Relaxed structures: P-3m1 Ge2Sb2Te5(0001) on P-3m1 MgI2(0001)

1 cell of Ge2Sb2Te5(0001) on 1 of MgI2(0001), with [2-1-10] along [11-20]; the film is strained by −2.1% and −2.1% in the plane and +2.2% along its normal. The learned potential PET-MAD placed the film on the substrate, for up to three pairs of terminations. DFT then relaxed up to 6 Å on each side of the interface, with the rest of the substrate held and the rest of the film rigid, and the same atoms of each slab alone.

The strained slab of P-3m1 Ge2Sb2Te5(0001) alone (4 Ge, 4 Sb and 10 Te atoms), relaxed in r2SCAN+rVV10:
18
Lattice="4.1553 0 0 -2.0777 3.5986 0 0 0 46.08" pbc="T T F"
Te 0.018 2.39 6.938
Sb -2.06 3.591 8.682
Te 2.094 1.192 10.74
Ge 0.017 2.387 12.432
Te -2.061 3.589 14.185
Ge 2.095 1.188 15.938
Te 0.017 2.389 17.632
Sb -2.059 3.587 19.704
Te 2.095 1.19 21.446
Te 0.017 2.389 24.632
Sb -2.061 3.587 26.375
Te 2.094 1.189 28.447
Ge 0.017 2.387 30.14
Te -2.061 3.589 31.893
Ge 2.095 1.188 33.646
Te 0.019 2.391 35.336
Sb -2.054 3.591 37.396
Te 2.098 1.192 39.142
